Relaxed structures from a DFT study of interstitial F in amorphous In-Ga-Zn oxide (In:Ga:Zn = 2:1:2)

They can include metastable forms and reference structures, such as a clean host or a free molecule. Learned potentials proposed many of the starting structures, and made any amorphous part.

A periodic cell (FGa14In28O91Zn28, charge -1), relaxed in r2SCAN:
162
Lattice="12.817 0 0 0 12.817 0 0 0 12.817" pbc="T T T"
Zn 6.182 0.632 0.007
O 2.191 5.972 0.108
Ga 3.252 7.514 0.098
Zn 8.409 7.828 0.06
In 3.492 1.742 0.162
O 2.377 9.085 0.181
Ga 0.67 12.755 0.151
O 5.839 8.953 0.39
Zn 10.659 10.919 0.632
O 7.035 11.743 0.61
O 8.862 9.573 0.741
O 7.623 6.21 0.796
O 2.315 3.343 0.905
O 11.931 9.415 0.886
O 11.905 12.441 0.942
O 2.138 0.451 1.156
O 12.225 2.774 1.216
Zn 10.969 7.726 1.185
O 4.154 11.146 1.308
O 9.167 1.365 1.383
O 5.216 1.738 1.37
Zn 11.023 4.391 1.404
Zn 5.905 7.231 1.376
Ga 5.853 10.481 1.404
O 12.074 6.067 1.468
Zn 11.14 1.18 1.688
Zn 2.997 5.104 1.735
O 3.969 7.082 1.785
Zn 8.283 12.404 1.942
Ga 1.029 2.985 2.109
Ga 2.868 11.967 2.28
O 9.777 11.199 2.54
Zn 0.054 9.616 2.563
Ga 5.555 2.945 2.69
O 9.759 7.849 2.676
Ga 8.867 9.529 2.708
O 1.279 11.134 2.682
O 7.251 3.655 2.81
O 4.446 4.428 2.785
In 8.147 5.633 2.795
O 7.031 10.087 2.769
O 9.881 4.2 2.955
O 1.184 8.137 2.981
O 1.324 4.667 3.088
Zn 3.093 8.283 3.235
In 8.761 2.247 3.344
In 0.254 6.406 3.305
O 6.458 7.017 3.288
O 7.679 0.377 3.586
O 10.693 1.167 3.604
O 1.282 2.014 3.652
O 4.262 9.652 3.91
O 3.127 12.516 3.996
In 4.899 5.832 4.23
In 6.263 9.034 4.344
O 12.115 10.272 4.338
In 10.719 11.948 4.253
O 5.297 2.221 4.385
Ga 0.885 11.504 4.431
Zn 12.309 1.711 4.556
Zn 10.158 7.64 4.616
O 3.305 6.977 4.731
O 8.746 9.238 4.681
In 3.346 1.631 4.762
O 8.909 6.077 4.76
O 11.701 6.129 4.811
Zn 1.126 3.82 4.859
In 10.258 4.449 5.07
Ga 7.409 12.276 5.144
O 12.573 12.748 5.194
O 8.731 2.893 5.401
O 12.12 3.389 5.444
In 3.854 11.064 5.449
O 6.147 10.957 5.523
Zn 6.658 3.086 5.59
O 6.272 5.078 5.559
O 9.215 11.963 5.734
O 2.605 3.222 5.826
O 1.727 10.668 5.805
Zn 7.545 6.636 5.933
O 6.196 8.004 6.111
O 3.833 0.268 6.433
O 7.186 0.773 6.429
O 10.948 8.243 6.392
In 0.031 9.494 6.433
O 0.941 7.626 6.549
In 9.6 9.952 6.506
In 3.043 7.57 6.725
In 12.092 6.391 6.933
In 9.049 1.41 7.07
O 11.072 1.573 7.148
O 3.867 9.596 7.101
O 10.596 4.75 7.233
O 11.415 10.896 7.196
Zn 12.109 12.733 7.217
O 3.798 5.718 7.274
O 5.835 3.078 7.4
In 5.466 0.997 7.545
Ga 11.852 3.237 7.498
O 0.532 4.506 7.548
In 5.993 9.637 7.465
In 2.634 4.048 7.736
In 5.798 5.19 7.652
Zn 2.533 0.677 7.82
O 7.738 6.149 7.848
O 8.116 9.826 7.946
O 0.703 0.722 8.195
O 5.786 11.658 8.293
O 3.377 2.29 8.553
O 8.582 2.756 8.569
In 9.012 4.709 8.746
O 0.668 9.685 8.746
In 2.807 9.99 8.939
O 2.779 7.832 8.957
O 12.331 6.499 9.1
O 6.092 8.277 9.077
Zn 11.563 10.242 9.114
Zn 7.654 11.44 9.068
O 8.892 0.081 9.193
In 8.222 7.997 9.23
O 2.838 12.09 9.265
O 11.899 3.398 9.429
Zn 0.933 7.833 9.5
O 10.271 8.902 9.464
O 5.858 1.226 9.618
Ga 0.3 4.829 9.557
O 5.194 5.025 9.608
O 2.174 4.958 9.732
Zn 7.776 1.71 9.948
In 4.843 3.033 9.878
Zn 3.765 6.336 9.864
O 11.723 11.964 9.94
O 9.325 6.271 10.04
In 0.89 12.619 10.062
In 4.928 12.11 10.2
In 11.013 7.386 10.608
Ga 10.155 12.655 10.562
F 7.937 4.186 10.736
O 4.047 10.177 10.69
O 6.771 11.038 10.787
In 5.657 8.823 11.048
O 7.833 8.688 11.241
O 10.364 1.454 11.438
O 0.138 7.824 11.378
In 11.963 2.781 11.532
O 0.177 4.61 11.516
O 4.378 7.208 11.508
O 0.645 1.248 11.607
O 3.772 3.186 11.569
Zn 2.274 4.354 11.73
O 7.492 1.662 11.847
O 1.259 11.334 11.876
O 9.603 11.468 11.851
O 4.428 0.11 12.007
Zn 8.891 5.373 11.981
Ga 8.02 10.543 12.092
Zn 0.597 9.457 12.406
Zn 3.215 10.765 12.39
O 10.156 6.908 12.452
Ga 9.048 2.213 12.559
O 9.982 3.832 12.626
Zn 0.297 6.253 12.636

A periodic cell (FGa14In28O91Zn28, charge -1), relaxed in HSE06:
162
Lattice="12.817 0 0 0 12.817 0 0 0 12.817" pbc="T T T"
O 2.191 5.952 0.097
Ga 3.254 7.487 0.088
Zn 8.401 7.84 0.061
Ga 0.68 12.743 0.149
In 3.503 1.733 0.184
O 2.363 9.045 0.164
O 5.836 8.955 0.388
Zn 10.666 10.916 0.645
O 7.033 11.752 0.623
O 8.85 9.578 0.749
O 7.628 6.216 0.818
O 2.322 3.319 0.935
O 11.938 9.409 0.893
O 11.927 12.434 0.956
O 2.154 0.427 1.147
O 12.228 2.77 1.233
Zn 10.955 7.723 1.164
O 4.149 11.136 1.298
O 9.164 1.376 1.387
O 5.234 1.767 1.355
Zn 11.021 4.373 1.403
O 12.065 6.064 1.449
Zn 5.899 7.235 1.382
Ga 5.855 10.485 1.396
Zn 11.139 1.173 1.677
Zn 2.991 5.084 1.73
O 3.959 7.079 1.78
Zn 8.28 12.408 1.961
Ga 1.025 2.981 2.123
Ga 2.888 11.968 2.295
O 9.771 11.195 2.538
Zn 0.08 9.616 2.561
Ga 5.556 2.96 2.679
O 9.764 7.853 2.666
Ga 8.864 9.523 2.713
O 1.31 11.133 2.719
O 7.255 3.656 2.844
O 4.467 4.452 2.77
In 8.135 5.63 2.805
O 7.022 10.074 2.769
O 9.875 4.205 2.961
O 1.168 8.114 3.006
O 1.308 4.67 3.094
Zn 3.082 8.273 3.247
In 8.772 2.247 3.344
In 0.224 6.392 3.28
O 6.453 7.023 3.292
O 7.695 0.387 3.609
O 10.687 1.156 3.596
O 1.274 2.014 3.663
O 4.247 9.658 3.921
O 3.205 12.537 3.989
In 4.894 5.852 4.207
In 10.72 11.94 4.234
In 6.238 9.05 4.341
O 12.115 10.273 4.335
O 5.285 2.228 4.362
Ga 0.854 11.485 4.448
Zn 12.298 1.706 4.545
Zn 10.146 7.639 4.61
O 8.767 9.226 4.676
In 3.363 1.629 4.792
O 8.896 6.075 4.758
O 11.705 6.129 4.808
O 3.331 6.992 4.758
Zn 1.117 3.805 4.86
In 10.256 4.467 5.063
Ga 7.446 12.256 5.153
O 12.553 12.742 5.188
O 8.728 2.912 5.392
O 12.099 3.386 5.441
In 3.852 11.069 5.449
Zn 6.646 3.121 5.527
O 6.149 10.967 5.52
O 6.232 5.095 5.551
O 9.238 11.901 5.694
O 2.597 3.212 5.83
O 1.726 10.677 5.81
Zn 7.518 6.63 5.937
O 6.216 8.043 6.102
O 10.964 8.241 6.393
In 0.042 9.495 6.449
O 3.849 0.27 6.452
O 7.254 0.709 6.478
In 9.615 9.937 6.496
O 0.948 7.637 6.58
In 3.049 7.574 6.74
In 12.095 6.399 6.924
In 9.043 1.502 7.075
O 3.874 9.604 7.105
O 11.057 1.587 7.16
O 10.585 4.763 7.226
O 11.425 10.88 7.196
Zn 12.095 12.739 7.209
O 5.845 3.032 7.327
O 3.79 5.722 7.297
In 5.51 0.968 7.526
Ga 11.838 3.258 7.483
O 0.521 4.521 7.527
In 6.005 9.65 7.459
In 5.777 5.121 7.64
In 2.613 4.065 7.726
O 7.677 6.118 7.839
Zn 2.554 0.68 7.86
O 8.134 9.833 7.935
O 0.713 0.658 8.2
O 5.792 11.652 8.306
O 3.335 2.327 8.558
O 8.581 2.795 8.595
In 8.984 4.749 8.732
O 0.69 9.696 8.76
In 2.826 9.992 8.941
O 2.791 7.843 8.957
O 12.328 6.499 9.088
O 6.118 8.32 9.084
Zn 11.574 10.253 9.114
Zn 7.667 11.445 9.069
O 8.891 0.096 9.237
In 8.226 8.04 9.246
O 2.851 12.08 9.291
O 11.926 3.386 9.408
Ga 0.293 4.834 9.544
Zn 0.935 7.834 9.483
O 10.271 8.928 9.488
O 5.842 1.235 9.594
O 5.166 4.962 9.585
O 2.155 4.966 9.723
Zn 3.774 6.321 9.849
Zn 7.767 1.701 9.946
In 4.786 2.994 9.898
O 9.326 6.321 9.98
O 11.72 11.961 9.966
In 0.889 12.589 10.064
In 4.941 12.104 10.211
In 11.009 7.393 10.587
Ga 10.158 12.655 10.586
F 7.922 4.266 10.735
O 4.061 10.176 10.695
O 6.785 11.061 10.797
In 5.656 8.82 11.051
O 7.819 8.706 11.248
O 0.122 7.806 11.365
O 10.382 1.454 11.463
In 11.982 2.756 11.491
O 0.167 4.583 11.504
O 4.383 7.204 11.498
O 0.64 1.223 11.597
O 3.733 3.161 11.58
Zn 2.253 4.339 11.717
O 7.505 1.7 11.846
O 1.257 11.32 11.877
O 9.603 11.477 11.876
O 4.462 0.154 11.989
Zn 8.884 5.379 12.007
Ga 8.021 10.555 12.103
O 10.139 6.919 12.419
Zn 0.586 9.437 12.395
Zn 3.2 10.72 12.395
Ga 9.06 2.221 12.564
O 9.973 3.838 12.629
Zn 0.297 6.234 12.617
Zn 6.202 0.651 12.816
